Relaxed crystal structures

Zr5AlPb3 (P63/mcm), relaxed in r2SCAN:
{"group": "P6_3/mcm", "cell": {"a": 8.824, "c": 5.946}, "sites": [["Zr", "4d", "1/3", "2/3", 0], ["Zr", "6g", 0.2665, 0, 0.25], ["Al", "2b", 0, 0, 0], ["Pb", "6g", 0.6137, 0, 0.25]]}

Zr3Nb2Ge3B (P63/mcm), relaxed in r2SCAN:
{"group": "P6_3/mcm", "cell": {"a": 7.997, "c": 5.458}, "sites": [["Nb", "4d", "1/3", "2/3", 0], ["Zr", "6g", 0.248, 0, 0.25], ["B", "2b", 0, 0, 0], ["Ge", "6g", 0.6004, 0, 0.25]]}

Zr3Ta2Al3B (P63/mcm), relaxed in r2SCAN:
{"group": "P6_3/mcm", "cell": {"a": 8.187, "c": 5.424}, "sites": [["Ta", "4d", "1/3", "2/3", 0], ["Zr", "6g", 0.2455, 0, 0.25], ["B", "2b", 0, 0, 0], ["Al", "6g", 0.596, 0, 0.25]]}

Zr3Mo2Al3B (P-62m), relaxed in r2SCAN:
{"group": "P-62m", "cell": {"a": 7.806, "c": 2.841}, "sites": [["Zr", "3f", 0.2543, 0, 0], ["Al", "3g", 0.5991, 0, 0.5], ["Mo", "2c", "1/3", "2/3", 0], ["B", "1b", 0, 0, 0.5]]}

Zr3Mo2Al3B (Cmcm), relaxed in r2SCAN:
{"group": "Cmcm", "cell": {"a": 3.519, "b": 51.317, "c": 3.3}, "sites": [["B", "4c", 0, 0.009, 0.25], ["Zr", "4c", 0, 0.4744, 0.25], ["Al", "4c", 0, 0.0584, 0.25], ["Mo", "4c", 0, 0.4165, 0.25], ["Al", "4c", 0, 0.1092, 0.25], ["Zr", "4c", 0, 0.3587, 0.25], ["Mo", "4c", 0, 0.1716, 0.25], ["Al", "4c", 0, 0.3033, 0.25], ["Zr", "4c", 0, 0.2311, 0.25]]}
